Relaxed structures from a DFT study of interstitial H near the interface of amorphous HfO2 on amorphous In2O3

They can include metastable forms and reference structures, such as a clean host or a free molecule. Learned potentials proposed many of the starting structures, and made any amorphous part.

A periodic cell (HHf80In104O316, charge +1), relaxed in HSE06:
501
Lattice="11 11 0 -11 11 0 0 0 26.2338" pbc="T T T"
O -0.131 9.489 0.006
O -0.124 20.483 0.034
Hf 7.684 8.096 0.248
Hf -5.447 5.505 0.337
O -1.443 7.173 0.345
Hf -3.254 8.104 0.267
O -5.194 9.453 0.298
O -1.476 18.157 0.3
O 0.02 4.525 0.412
O 5.763 9.347 0.375
O -0.013 15.515 0.381
Hf -5.199 16.34 0.383
In 1.89 5.587 0.49
O 4.06 6.283 0.528
In 9.812 11.204 0.642
O -9.949 11.831 0.574
O 0.997 11.872 0.574
In 1.773 16.66 0.605
O 3.851 17.439 0.561
In -1.204 11.211 0.677
O 7.715 11.807 0.748
O -3.293 11.911 0.745
O 2.722 3.624 1.001
O 2.706 14.649 1.002
O -8.249 9.683 1.122
O 2.692 9.775 1.07
In 3.946 8.196 1.22
In 0.754 2.859 1.4
In -6.734 8.299 1.378
In -5.284 11.321 1.408
In 5.698 11.284 1.425
In 0.727 13.897 1.437
O 6.823 6.841 1.645
O -4.513 7.13 1.617
O -7.214 12.266 1.62
O 3.772 12.276 1.625
O 8.643 9.33 1.688
O -2.359 9.387 1.675
O -1.11 1.937 1.915
In -0.143 8.266 1.857
In -0.293 19.317 1.904
O 1.77 7.25 1.953
O -1.144 12.943 1.973
In 7.927 13.84 2.037
In -3.098 13.862 2.039
O 5.592 15.611 2.111
H -2.729 16.553 2.117
O 1.459 18.201 2.107
O -5.32 15.535 2.232
In -8.896 11.151 2.459
In 2.079 11.191 2.459
O 6.111 12.994 2.622
O -4.883 12.962 2.66
In -6.796 14.059 2.712
In 4.221 14.083 2.689
O -2.453 15.834 2.708
O -2.711 4.73 2.924
O 1.04 4.797 2.903
O 1.037 15.711 2.877
O 0.292 10.052 3.018
O 0.21 21.164 3.073
O 1.359 1.967 3.277
O 4.32 7.516 3.317
O -5.371 10.207 3.286
O 5.654 10.234 3.331
O 1.3 12.952 3.323
In -4.402 5.939 3.418
O -6.768 7.598 3.369
In -3.489 9.31 3.368
In 7.524 9.275 3.375
In 6.029 6.165 3.547
In -0.851 5.286 3.574
O -0.76 7.383 3.711
In -0.698 16.409 3.744
In 2.315 6.432 3.774
In 2.422 17.471 3.777
O -0.95 18.497 3.792
In -0.722 1.448 3.944
In -0.786 12.609 4.025
O 8.244 13.058 4.116
O -2.793 13.308 4.145
O 3.518 4.569 4.157
O 3.514 15.551 4.163
O -3.647 7.599 4.384
O 7.136 7.642 4.467
O -8.344 10.591 4.525
O 2.693 10.591 4.517
In 1.587 3.617 4.642
In -4.686 12.042 4.606
In 6.342 12.003 4.589
O -6.671 13.073 4.668
O 4.355 13.068 4.655
In 1.634 14.615 4.652
O -0.548 3.425 4.756
In -6.779 9.114 4.837
In 4.259 9.102 4.814
O -3.049 10.643 4.883
O -0.508 14.528 4.89
In 0.812 9.597 4.995
O 7.93 10.504 4.965
In 0.77 20.572 5.03
O 2.278 8.044 5.205
O 2.251 19.062 5.282
O -4.566 5.066 5.388
O -4.652 16.102 5.409
O 1.246 16.623 5.51
In -2.68 3.582 5.57
O -1.74 5.469 5.639
O 1.309 5.585 5.587
In -1.947 7.491 5.616
In -2.096 18.553 5.637
O -0.286 0.472 5.698
O -0.306 11.496 5.67
In -2.78 14.685 5.702
O -1.814 16.531 5.673
In -6.241 14.772 5.848
In 4.82 14.778 5.812
In -7.814 11.904 6.147
In 3.218 11.908 6.142
O -5.907 10.777 6.169
O 5.099 10.757 6.187
O 6.684 13.437 6.239
O -4.372 13.46 6.274
O 1.807 2.556 6.408
O -0.622 8.924 6.405
O 1.828 13.554 6.427
O -0.654 19.9 6.467
O -6.333 8.001 6.603
O 4.631 7.98 6.597
In -2.008 10.545 6.655
In 9.008 10.562 6.693
In -0.216 4.935 7.001
In 2.612 6.76 6.963
In -0.233 15.937 6.977
In 2.611 17.759 6.972
In -4.966 6.399 7.126
O -3.358 7.88 7.124
O 4.157 5.261 7.244
In 5.979 6.393 7.213
O 7.578 7.886 7.199
O 4.183 16.284 7.184
O -1.355 3.126 7.436
In 0.339 1.591 7.539
In 0.34 12.587 7.526
O -6.824 13.389 7.485
O 4.217 13.407 7.456
O -1.402 14.14 7.454
O -9.109 10.93 7.636
O 1.891 10.931 7.619
In -5.288 9.386 7.881
In 5.711 9.383 7.881
In -5.035 12.396 7.906
In 5.994 12.403 7.884
O -3.602 10.793 8.04
O 1.562 5.026 8.15
O 7.404 10.795 8.074
O 1.567 16.03 8.097
O -0.922 6.449 8.267
O -0.929 17.412 8.299
O -0.878 11.116 8.373
O 10.133 11.119 8.408
O 1.662 7.712 8.516
In 2.961 14.632 8.549
O 1.666 18.698 8.54
In 2.953 3.637 8.594
O -3.717 5.164 8.587
In 0.406 9.326 8.588
O -3.735 16.156 8.602
In 0.397 20.308 8.594
In -2.714 7.19 9.044
O -6.304 10.977 9.014
O 4.704 10.996 9.009
O -5.023 7.689 9.068
O 5.905 7.689 9.092
In -2.706 18.176 9.071
O 1.501 2.183 9.374
In -2.294 3.512 9.356
O 1.508 13.183 9.358
In -2.286 14.511 9.381
In -8.337 11.375 9.625
In 2.675 11.379 9.615
O -4.393 13.382 9.628
O 6.618 13.396 9.61
In 0.674 6.091 9.686
O -1.413 8.878 9.664
In 0.692 17.065 9.686
O -1.418 19.869 9.678
O -0.556 4.384 10.002
In -2.381 10.807 9.989
In 8.618 10.806 10.003
O -0.53 15.359 10.007
O 4.055 15.253 10.142
O 4.057 4.227 10.187
In -4.956 15.475 10.192
In 6.046 15.495 10.161
O -9.611 9.975 10.434
O 1.402 9.979 10.422
O -1.682 1.816 10.626
O -1.682 12.808 10.626
O -4.315 10.014 10.785
O 6.677 10.01 10.811
In -5.41 11.807 10.886
In 5.596 11.818 10.874
In 0.355 2.91 11.102
O -3.056 7.31 11.139
In -5.306 8.013 11.134
In 0.37 13.887 11.107
O -3.063 18.311 11.148
O -7.41 7.447 11.245
In 5.677 8.011 11.155
O -3.177 4.26 11.309
O 3.576 7.438 11.268
O -7.379 12.151 11.342
O 3.626 12.165 11.333
O -3.165 15.257 11.315
O 0.468 7.167 11.419
O 0.474 18.159 11.419
O 1.673 4.746 11.544
O 1.684 15.744 11.535
O -5.253 5.918 11.697
O 5.746 5.911 11.715
In -1.301 8.276 11.786
In -1.294 19.271 11.793
In 2.001 8.605 11.862
In 3.669 16.433 11.944
In 2.008 19.595 11.857
In 3.661 5.429 11.963
O -1.957 10.281 12.048
O 9.042 10.276 12.059
In -2.714 13.581 12.441
In 8.284 13.59 12.435
O -4.237 12.161 12.499
O 6.763 12.167 12.494
O 0.971 1.607 12.726
In -3.33 5.889 12.708
O 0.975 12.597 12.737
In -3.325 16.889 12.716
O -0.762 3.69 12.876
In 0.226 5.519 12.933
O -0.756 14.683 12.873
In 0.235 16.513 12.929
In 3.055 13.239 13.047
In -7.949 13.234 13.052
O -6.558 14.712 13.112
O 4.444 14.718 13.101
O -5.168 8.695 13.153
O 5.829 8.689 13.172
In -3.787 10.245 13.231
In 7.207 10.247 13.229
O 0.206 9.053 13.271
In 10.506 11.004 13.31
O 0.205 20.056 13.277
O -1.497 6.8 13.37
In -0.525 10.982 13.354
O -1.488 17.792 13.368
O -7.886 9.092 13.54
O 3.112 9.107 13.539
O -1.717 12.569 14.016
O 9.284 12.567 14.007
O 3.98 17.101 14.146
O 1.602 3.937 14.236
O 3.984 6.097 14.158
O -3.805 14.448 14.171
O 7.195 14.458 14.169
O 1.606 14.942 14.229
Hf 0.128 2.661 14.603
O -4.267 6 14.551
O -7.346 12.016 14.608
O 3.657 12.024 14.606
Hf 0.134 13.665 14.598
O -4.248 16.99 14.559
O 0.783 6.445 14.722
Hf -6.479 8.108 14.695
Hf 4.505 8.11 14.705
O -2.242 9.319 14.657
O 8.739 9.278 14.682
O 0.787 17.445 14.717
In -8.745 10.434 14.835
In 2.251 10.449 14.826
Hf -5.588 15.32 14.796
Hf 5.409 15.323 14.79
O 0.519 0.551 15.116
Hf -0.558 8.031 15.11
O 6.906 11.349 15.148
O 0.516 11.561 15.131
Hf -0.552 19.034 15.112
O -4.095 11.352 15.154
Hf 2.433 5.508 15.512
Hf 2.438 16.518 15.509
Hf -3.052 13.204 15.621
Hf 7.943 13.205 15.611
O -1.317 3.629 15.657
O 1.188 8.856 15.708
O -1.314 14.629 15.656
O 1.201 19.838 15.719
O -4.811 8.414 15.799
O 6.153 8.398 15.824
O 3.608 3.873 15.931
O 3.606 14.879 15.93
O -7.124 9.759 16.065
O 3.857 9.767 16.071
Hf -6.062 11.622 16.197
Hf 4.933 11.627 16.198
O -1.778 6.522 16.253
O 3.318 7.205 16.309
O -5.089 13.603 16.268
O 5.905 13.601 16.262
O -1.757 17.532 16.259
O 3.343 18.204 16.309
Hf -3.847 6.83 16.429
Hf -3.842 17.836 16.425
Hf -2.914 10.064 16.481
Hf 8.097 10.075 16.482
O 0.901 2.443 16.602
O -1.849 11.818 16.597
O 9.15 11.831 16.587
O 0.904 13.464 16.602
O -5.282 5.353 16.685
O -5.281 16.357 16.686
O -0.978 9.313 16.89
O -0.945 20.375 16.905
Hf -1.61 4.736 17.287
Hf -1.599 15.742 17.285
Hf 0.097 0.763 17.396
O 1.745 5.059 17.362
Hf 2.254 8.537 17.372
Hf 0.099 11.795 17.405
O 1.753 16.073 17.366
Hf 2.272 19.525 17.385
O -2.965 3.234 17.468
O -4.742 10.704 17.477
O 6.258 10.713 17.473
O -2.956 14.238 17.471
Hf 2.581 3.128 17.64
O -7.326 12.171 17.629
O 3.664 12.168 17.63
Hf 2.579 14.145 17.643
O 7.836 8.372 17.744
O -3.19 8.365 17.758
O -9.464 10.419 17.87
O 1.5 10.424 17.885
Hf -4.757 14.989 17.99
Hf 6.241 14.988 17.993
O 0.659 7.486 18.13
O 0.665 18.494 18.142
O -3.357 5.613 18.246
O -3.349 16.618 18.236
O -6.594 14.448 18.56
O 4.406 14.436 18.565
O -0.389 4.444 18.783
Hf -1.095 8.602 18.813
O -2.509 10.359 18.829
O 8.486 10.365 18.827
O -0.383 15.449 18.784
Hf -1.086 19.613 18.812
O 1.51 1.672 18.948
O 1.506 12.688 18.949
O -0.903 1.531 19.046
Hf -4.419 9.661 19.123
Hf 6.575 9.669 19.117
O -0.908 12.543 19.06
O -7.814 9.046 19.191
O 3.177 9.057 19.172
Hf 1.207 5.818 19.355
O -5.157 7.834 19.407
O 5.843 7.838 19.365
Hf -8.069 11.15 19.367
Hf 2.925 11.158 19.369
Hf 1.211 16.826 19.368
O 2.137 3.891 19.629
O 3.132 6.29 19.567
O 2.139 14.897 19.638
O 3.139 17.29 19.577
O -1.966 7.188 19.918
O -6.021 10.715 19.911
O 4.972 10.708 19.923
O -1.952 18.192 19.916
Hf 0.247 2.912 20.126
Hf 0.245 13.924 20.14
O -4.849 15.443 20.082
O 6.14 15.446 20.087
Hf -3.861 6.378 20.234
Hf -3.85 17.388 20.209
O -0.506 9.875 20.258
O -0.493 20.877 20.257
Hf -2.041 11.568 20.449
Hf 8.958 11.565 20.44
Hf -6.976 7.677 20.522
Hf 4.022 7.688 20.487
Hf 4.104 14.644 20.533
Hf -6.896 14.652 20.528
O 0.48 7.398 20.641
O -3.773 12.776 20.636
O 7.22 12.767 20.627
O 0.5 18.399 20.66
O -7.316 12.684 20.787
O 3.669 12.68 20.807
O -3.802 10.218 21.074
O 7.194 10.211 21.068
O 0.286 4.878 21.183
O -9.056 10.723 21.217
O 1.923 10.736 21.214
O 0.286 15.886 21.185
O -2.565 5.105 21.3
O -2.572 16.117 21.297
O -1.39 2.435 21.351
O -1.395 13.443 21.369
O -5.53 6.641 21.523
O 5.472 6.644 21.466
Hf -5.368 11.759 21.528
Hf 5.647 11.739 21.552
Hf 0.835 9.076 21.721
Hf 0.85 20.07 21.746
Hf -1.094 6.502 21.844
Hf -3.562 14.484 21.851
Hf 7.447 14.465 21.852
Hf -1.092 17.508 21.851
O 1.11 2.442 21.986
O 3.197 4.679 21.986
O -3.191 7.541 22.04
O 2.771 8.081 22.022
O 1.106 13.447 21.997
O 3.214 15.692 21.986
O -3.207 18.559 22.028
O 2.785 19.056 22.063
O -5.62 13.834 22.153
O 5.384 13.824 22.155
O -1.659 11.082 22.401
O 9.33 11.075 22.388
O -0.987 8.48 22.657
O -6.716 10.924 22.748
O 4.266 10.897 22.75
O -0.985 19.485 22.655
Hf -8.512 12.044 22.812
Hf 2.499 12.058 22.801
Hf -2.948 9.519 22.901
Hf 8.051 9.518 22.904
Hf 1.33 4.405 22.998
Hf 1.335 15.423 23.012
O -4.544 4.769 23.201
O 0.699 6.436 23.163
O -4.567 15.784 23.201
O 0.693 17.434 23.184
Hf -0.761 1.735 23.287
Hf -0.76 12.754 23.302
Hf -4.547 6.792 23.398
Hf 6.403 6.811 23.353
O 6.779 11.292 23.536
O 8.219 13.731 23.523
O -2.782 13.788 23.549
O -4.851 8.826 23.628
O 6.139 8.833 23.647
O -4.184 11.3 23.566
Hf -6.576 15.383 23.643
Hf 4.439 15.373 23.634
O 1.137 9.009 23.83
O -10.168 11.557 23.814
O 0.841 11.574 23.842
O -8 13.796 23.825
O 3.018 13.797 23.821
O 1.145 19.997 23.849
O 4.485 6.443 23.871
O -1.714 17.226 23.927
O -0.215 3.595 24.004
O -1.7 6.214 23.951
Hf 2.583 7.294 23.973
O -0.224 14.614 23.997
O 4.553 17.411 24.011
Hf 2.6 18.276 24.026
O 2.498 5.191 24.514
O 2.508 16.192 24.501
Hf -5.981 10.272 24.552
Hf 5.007 10.277 24.558
Hf -0.525 7.829 24.705
Hf -0.539 18.837 24.713
O -2.432 8.941 24.812
O 8.572 8.962 24.815
O -7.493 8.897 24.94
O -7.857 11.415 24.871
O 3.156 11.442 24.863
O 3.475 8.886 24.975
O 9.371 12.073 25.029
O -1.64 12.121 25.057
Hf -3.583 12.728 25.088
Hf 7.445 12.707 25.115
In -1.557 4.639 25.315
In -1.581 15.669 25.297
O -4.102 6.543 25.422
O -4.155 17.577 25.369
Hf 1.711 10.18 25.497
O -5.989 14.828 25.512
O 5 14.861 25.528
O 1.259 7.27 25.602
Hf -9.234 10.095 25.552
O -5.521 12.086 25.603
O 5.492 12.056 25.625
O 1.258 18.302 25.621
In -7.433 13.211 25.882
In 3.564 13.237 25.895
O -3.105 3.516 26.184
O -3.247 14.685 26.223

A periodic cell (HHf80In104O316, charge -1), relaxed in HSE06:
501
Lattice="11 11 0 -11 11 0 0 0 26.2338" pbc="T T T"
O -0.136 9.51 0.018
O -0.133 20.495 0.012
Hf 5.444 5.567 0.246
Hf -3.303 8.12 0.216
O -1.508 7.158 0.264
Hf 7.716 8.121 0.263
O -5.261 9.422 0.286
O 5.777 9.513 0.272
O -1.48 18.191 0.321
O -0.069 4.529 0.427
Hf -5.42 5.515 0.364
O -0.01 15.563 0.38
O 3.879 17.458 0.494
O 3.742 6.481 0.579
In 9.799 11.212 0.648
In -1.176 11.266 0.604
O -3.266 11.702 0.617
O -9.982 11.851 0.551
O 1.021 11.89 0.556
In 1.797 16.678 0.573
In 1.69 5.701 0.717
O 7.72 11.854 0.734
O 2.666 3.67 0.949
O 2.691 14.688 0.992
O -8.282 9.752 1.079
O 2.714 9.771 1.089
In 0.739 2.862 1.349
In 4.203 8.36 1.347
In -6.864 8.303 1.378
In -5.261 11.309 1.368
In 5.718 11.38 1.404
In 0.724 13.926 1.412
O -4.465 7.118 1.631
O 6.34 7.223 1.578
O -7.213 12.296 1.605
O 3.774 12.317 1.615
O -2.375 9.293 1.681
O 8.65 9.349 1.699
O -1.127 1.956 1.913
In -0.354 8.412 1.936
O -1.166 13.008 1.88
O -5.357 15.549 1.922
In -0.234 19.323 1.912
In 7.939 13.9 2.035
In -3.098 14.021 2.01
O 1.592 18.271 2.023
O 1.397 7.344 2.082
O 5.564 15.633 2.141
In -8.895 11.195 2.449
In 2.078 11.2 2.458
O -4.823 12.986 2.522
O 6.123 13.059 2.625
In -6.705 14.066 2.653
In 4.192 14.102 2.707
O -2.719 15.931 2.796
O -2.703 4.784 2.914
O 1 4.874 2.879
O 0.975 15.808 2.917
O 0.16 10.262 3.093
O 0.24 21.176 3.055
O 1.319 1.997 3.257
O 4.005 7.779 3.341
In -3.564 9.165 3.324
O -5.352 10.237 3.262
O 5.667 10.288 3.274
O 1.317 13.002 3.268
In -4.47 16.992 3.335
In -4.421 5.922 3.449
O -6.813 7.616 3.366
In 7.501 9.318 3.388
In -0.871 5.395 3.602
In -0.894 16.346 3.634
In 2.244 6.624 3.81
O -0.975 7.499 3.782
In 2.318 17.499 3.798
O -0.751 18.463 3.795
In -0.731 1.534 3.949
In -0.786 12.491 3.901
O 3.46 4.419 4.07
O 8.25 13.144 4.129
O -2.788 13.258 4.059
O 3.482 15.531 4.165
O 7.395 7.593 4.366
H 5.296 5.808 4.547
O -3.845 7.577 4.504
O -8.306 10.661 4.512
O 2.618 10.667 4.529
In -4.5 11.985 4.526
In 1.575 3.658 4.6
In 6.349 12.041 4.58
In 1.565 14.638 4.649
O -6.358 13.064 4.705
O 4.376 13.053 4.661
O -0.534 3.509 4.797
O -2.946 10.478 4.775
O -0.557 14.446 4.801
In -6.78 9.102 4.857
In 4.15 9.146 4.889
O 7.918 10.568 4.966
In 0.805 20.643 5.023
In 0.711 9.733 5.089
O 2.237 19.115 5.285
O -4.568 5.002 5.415
O 2.151 8.177 5.363
O 1.356 5.646 5.55
In -2.701 3.635 5.616
O 1.37 16.627 5.602
In -1.963 18.542 5.648
O -0.273 0.536 5.683
O -1.772 5.553 5.651
In -2.043 7.611 5.671
O -0.336 11.608 5.709
In -6.261 14.92 5.714
O -1.712 16.516 5.663
In -2.579 14.481 5.79
In 4.782 14.761 5.818
In -7.68 11.942 6.13
O -4.351 15.546 6.115
O -5.914 10.647 6.201
O 5.057 10.726 6.18
In 3.199 11.939 6.152
O 6.706 13.402 6.272
O 1.923 2.595 6.387
O 1.844 13.608 6.437
O -0.735 9.056 6.492
O -3.538 12.655 6.45
O -0.624 19.971 6.468
O -6.397 7.915 6.642
O 4.646 7.949 6.619
In 9.02 10.617 6.68
In -2.16 10.832 6.667
In -0.211 5.007 6.952
In 2.631 6.838 7.004
In -0.162 16.05 7
In 2.669 17.794 6.998
O 4.128 5.307 7.207
In -4.975 6.349 7.153
In 6.062 6.302 7.238
O -3.445 7.827 7.185
O 7.608 7.83 7.161
O 4.201 16.226 7.238
O -1.319 3.178 7.444
O -6.633 13.459 7.396
In 0.404 1.633 7.505
O 4.217 13.38 7.479
O -9.067 10.987 7.619
O 1.864 10.966 7.624
In 0.348 12.645 7.558
O -1.222 14.244 7.559
In -5.346 9.343 7.923
In 5.718 9.356 7.856
In -4.932 12.381 7.924
In 5.996 12.387 7.91
O 1.552 5.049 8.128
O 7.412 10.775 8.072
O -3.633 10.623 8.23
O 1.605 16.074 8.181
O -0.948 6.461 8.278
O -0.886 17.496 8.321
O -0.918 11.198 8.404
O 10.158 11.174 8.388
In 3.025 3.683 8.477
O 1.626 7.76 8.545
In 0.327 9.366 8.541
O 1.699 18.757 8.548
O -3.705 5.145 8.622
In 2.989 14.652 8.563
In 0.417 20.358 8.58
O -3.633 16.21 8.797
O -6.3 11.026 9.037
O 4.704 10.971 9.02
In -2.736 7.213 9.077
O -5.074 7.667 9.132
O 5.962 7.692 9.093
In -2.693 18.223 9.088
O 1.55 2.244 9.338
In -2.253 3.56 9.361
O 1.527 13.215 9.39
In -2.225 14.621 9.442
In -8.322 11.425 9.629
In 2.667 11.382 9.616
O 6.616 13.376 9.639
In 0.665 6.128 9.661
O -1.418 8.886 9.7
O -4.384 13.384 9.672
In 0.723 17.14 9.71
O -1.396 19.916 9.682
In -2.377 10.824 10.014
In 8.635 10.842 9.992
O 4.064 4.28 10.129
O -0.542 4.437 10.071
O 4.07 15.23 10.185
O -0.524 15.491 10.168
In 6.057 15.477 10.193
In -4.941 15.447 10.256
O -9.594 10.016 10.436
O 1.367 10.006 10.42
O -1.659 1.848 10.616
O -1.65 12.869 10.654
O 6.696 10.028 10.83
O -4.371 10.008 10.945
In -5.422 11.835 10.916
In 5.591 11.819 10.887
In 0.403 2.933 11.09
In 5.694 8.031 11.147
In 0.392 13.922 11.127
O -3.052 7.323 11.169
O 3.591 7.466 11.237
In -5.322 8.014 11.187
O -3.047 18.366 11.181
O -3.158 4.269 11.325
O -7.415 7.442 11.279
O 0.488 7.169 11.427
O 3.621 12.147 11.352
O -7.391 12.195 11.371
O -3.163 15.273 11.402
O 0.499 18.194 11.45
O 1.709 4.734 11.581
O 1.718 15.743 11.603
O -5.243 5.909 11.731
O 5.752 5.941 11.727
In -1.286 8.287 11.797
In 2.011 8.626 11.829
In -1.275 19.307 11.8
In 3.675 5.454 11.939
In 2.025 19.633 11.86
In 3.685 16.43 11.975
O -1.951 10.301 12.058
O 9.06 10.314 12.051
In 8.302 13.593 12.432
O -4.232 12.194 12.525
O 6.77 12.182 12.501
In -2.693 13.588 12.47
O 0.968 1.614 12.717
In -3.315 5.895 12.724
O 0.983 12.601 12.744
In -3.318 16.933 12.728
O -0.742 3.698 12.889
In 0.235 5.529 12.913
O -0.734 14.689 12.925
In 0.232 16.526 12.928
In 3.06 13.242 13.06
In -7.955 13.289 13.081
O -6.517 14.731 13.093
O 4.464 14.705 13.124
O -5.158 8.65 13.224
O 5.833 8.705 13.171
In -3.807 10.246 13.211
In 7.222 10.257 13.215
O 0.208 9.065 13.28
In -0.489 11.01 13.319
In 10.525 11.028 13.299
O 0.214 20.082 13.283
O -1.477 6.805 13.376
O -1.473 17.818 13.38
O -7.875 9.115 13.546
O 3.111 9.093 13.531
O -1.704 12.564 14.033
O 9.29 12.573 14.01
O 3.983 6.109 14.144
O 1.648 3.9 14.234
O -3.788 14.46 14.211
O 7.207 14.454 14.177
O 3.999 17.092 14.174
O 1.633 14.917 14.263
Hf 0.134 2.672 14.598
O -4.23 5.987 14.575
O -7.338 12.034 14.612
O 3.658 12.011 14.609
Hf 0.145 13.662 14.619
O -4.257 17.009 14.562
O 0.79 6.422 14.719
Hf -6.49 8.108 14.724
Hf 4.521 8.111 14.695
O -2.259 9.27 14.681
O 8.736 9.285 14.667
O 0.792 17.441 14.728
In 2.255 10.428 14.829
In -8.741 10.454 14.833
Hf -5.572 15.325 14.792
Hf 5.424 15.321 14.803
O 0.526 0.57 15.119
Hf -0.548 8.027 15.113
O 6.909 11.35 15.149
O 0.526 11.545 15.131
Hf -0.553 19.038 15.109
O -4.088 11.343 15.154
Hf 2.451 5.514 15.504
Hf 2.44 16.503 15.517
Hf -3.047 13.198 15.635
Hf 7.952 13.201 15.613
O -1.31 3.632 15.656
O 1.211 8.825 15.717
O -1.303 14.621 15.682
O 1.197 19.856 15.71
O 6.172 8.408 15.819
O 3.625 3.877 15.926
O -4.854 8.39 15.861
O 3.625 14.872 15.947
O -7.139 9.768 16.078
O 3.871 9.756 16.066
Hf -6.058 11.63 16.198
Hf 4.94 11.623 16.195
O -1.75 6.531 16.263
O 3.35 7.196 16.314
O -5.086 13.592 16.281
O 5.917 13.597 16.267
O -1.771 17.526 16.258
O 3.32 18.199 16.325
Hf -3.837 6.83 16.436
Hf -3.843 17.836 16.436
Hf -2.897 10.067 16.479
Hf 8.088 10.063 16.475
O 0.903 2.463 16.604
O -1.84 11.818 16.596
O 9.155 11.816 16.587
O 0.917 13.439 16.615
O -5.276 5.353 16.698
O -5.275 16.354 16.687
O -0.939 9.359 16.897
O -0.97 20.326 16.891
Hf -1.598 4.741 17.283
Hf -1.606 15.743 17.294
Hf 0.101 0.788 17.396
O 1.763 5.067 17.356
Hf 2.284 8.522 17.385
Hf 0.111 11.758 17.396
O 1.753 16.056 17.365
Hf 2.257 19.533 17.378
O -2.953 3.233 17.469
O -4.735 10.713 17.474
O 6.257 10.704 17.472
O -2.956 14.235 17.486
Hf 2.585 3.137 17.634
O -7.333 12.167 17.627
O 3.677 12.163 17.628
Hf 2.594 14.127 17.642
O -3.155 8.366 17.75
O 7.814 8.369 17.758
O -9.495 10.422 17.881
O 1.541 10.411 17.875
Hf -4.752 14.992 17.996
Hf 6.252 14.983 17.996
O 0.674 7.488 18.132
O 0.658 18.485 18.129
O -3.342 5.612 18.241
O -3.354 16.62 18.249
O -6.588 14.438 18.551
O 4.421 14.426 18.567
O -0.375 4.448 18.77
Hf -1.074 8.609 18.809
O -2.504 10.361 18.815
O 8.489 10.364 18.822
O -0.38 15.45 18.779
Hf -1.09 19.608 18.814
O 1.509 1.681 18.942
O -0.906 1.543 19.043
O -0.892 12.536 19.032
O 1.521 12.667 18.956
Hf -4.418 9.662 19.11
Hf 6.579 9.664 19.12
O 3.191 9.043 19.2
O -7.824 9.052 19.178
Hf 1.219 5.825 19.358
O -5.157 7.832 19.368
O 5.84 7.837 19.417
Hf 2.937 11.146 19.375
Hf -8.071 11.153 19.367
Hf 1.214 16.823 19.357
O 2.143 3.894 19.618
O 3.143 6.298 19.566
O 2.149 14.893 19.625
O 3.137 17.3 19.565
O -1.944 7.188 19.906
O -6.025 10.697 19.917
O 4.983 10.72 19.914
O -1.971 18.199 19.912
Hf 0.249 2.922 20.123
Hf 0.258 13.917 20.116
O -4.865 15.461 20.082
O 6.149 15.451 20.082
Hf -3.849 6.391 20.215
O -0.484 9.878 20.246
Hf -3.866 17.39 20.242
O -0.507 20.885 20.254
Hf -2.038 11.573 20.419
Hf 8.959 11.573 20.437
Hf -6.975 7.688 20.501
Hf 4.021 7.673 20.537
Hf -6.895 14.635 20.516
Hf 4.111 14.643 20.531
O 0.509 7.407 20.646
O -3.779 12.772 20.595
O 7.223 12.777 20.616
O 0.477 18.412 20.636
O -7.33 12.676 20.785
O 3.675 12.682 20.799
O -3.797 10.216 21.045
O 7.2 10.218 21.063
O 0.291 4.892 21.161
O -9.076 10.732 21.204
O 1.945 10.719 21.218
O 0.299 15.893 21.167
O -1.393 2.449 21.344
O -2.566 5.117 21.289
O -1.388 13.449 21.319
O -2.558 16.114 21.286
O -5.523 6.652 21.486
Hf -5.349 11.742 21.54
Hf 5.645 11.751 21.545
O 5.462 6.649 21.551
Hf 0.855 9.068 21.748
Hf 0.835 20.082 21.73
Hf -1.089 6.512 21.839
Hf -3.549 14.469 21.824
Hf 7.444 14.479 21.838
Hf -1.096 17.516 21.839
O 3.216 4.705 21.943
O 1.102 2.452 21.978
O -3.201 7.566 22.006
O 1.111 13.45 21.978
O 3.21 15.697 21.969
O -3.199 18.558 22.024
O 2.766 19.066 22.03
O 2.785 8.041 22.083
O -5.612 13.827 22.129
O 5.385 13.829 22.145
O -1.66 11.086 22.361
O 9.33 11.093 22.387
O -0.985 8.493 22.64
O -6.739 10.913 22.728
O 4.271 10.915 22.738
O -1 19.497 22.652
Hf -8.506 12.06 22.797
Hf 2.505 12.061 22.803
Hf -2.948 9.531 22.879
Hf 8.039 9.537 22.897
Hf 1.333 4.431 22.989
Hf 1.333 15.429 22.993
O -4.557 4.78 23.185
O 0.667 6.436 23.17
O -4.533 15.775 23.173
O 0.669 17.443 23.167
Hf -0.76 1.763 23.286
Hf -0.749 12.754 23.255
Hf -4.554 6.805 23.366
Hf 6.493 6.79 23.415
O -4.219 11.293 23.488
O 6.789 11.296 23.53
O -2.772 13.728 23.476
O 8.221 13.756 23.512
O -4.854 8.83 23.629
O 6.142 8.822 23.64
Hf -6.562 15.387 23.592
Hf 4.428 15.402 23.631
O -10.165 11.577 23.815
O 0.848 11.561 23.803
O -7.983 13.806 23.781
O 3.005 13.818 23.814
O 1.122 20.014 23.826
O -1.751 6.237 23.903
O 1.139 8.992 23.857
O -1.749 17.241 23.924
O 4.527 17.448 23.925
O -0.221 3.626 23.995
O -0.226 14.622 23.972
Hf 2.589 18.302 23.999
O 4.603 6.407 24.109
Hf 2.598 7.278 24.061
O 2.531 5.203 24.425
Hf -5.994 10.285 24.541
O 2.501 16.216 24.48
Hf 5.021 10.296 24.56
Hf -0.547 7.841 24.705
Hf -0.546 18.851 24.708
O -2.435 8.979 24.785
O 8.545 8.968 24.816
O -7.53 8.929 24.906
O -7.855 11.456 24.859
O 3.157 11.456 24.866
O 3.488 8.92 24.953
O -1.598 12.1 24.977
O 9.374 12.099 25.026
Hf -3.547 12.704 25.079
Hf 7.445 12.745 25.106
In -1.594 4.695 25.297
In -1.577 15.664 25.283
O -4.139 6.554 25.393
O -4.073 17.527 25.435
Hf -9.263 10.152 25.51
Hf 1.742 10.162 25.524
O -6.026 14.877 25.474
O 4.976 14.912 25.527
O 1.217 7.245 25.602
O -5.514 12.101 25.57
O 5.489 12.144 25.585
O 1.239 18.303 25.589
In -7.431 13.26 25.866
In 3.556 13.264 25.886
O -3.08 14.487 26.13
O -3.145 3.566 26.173
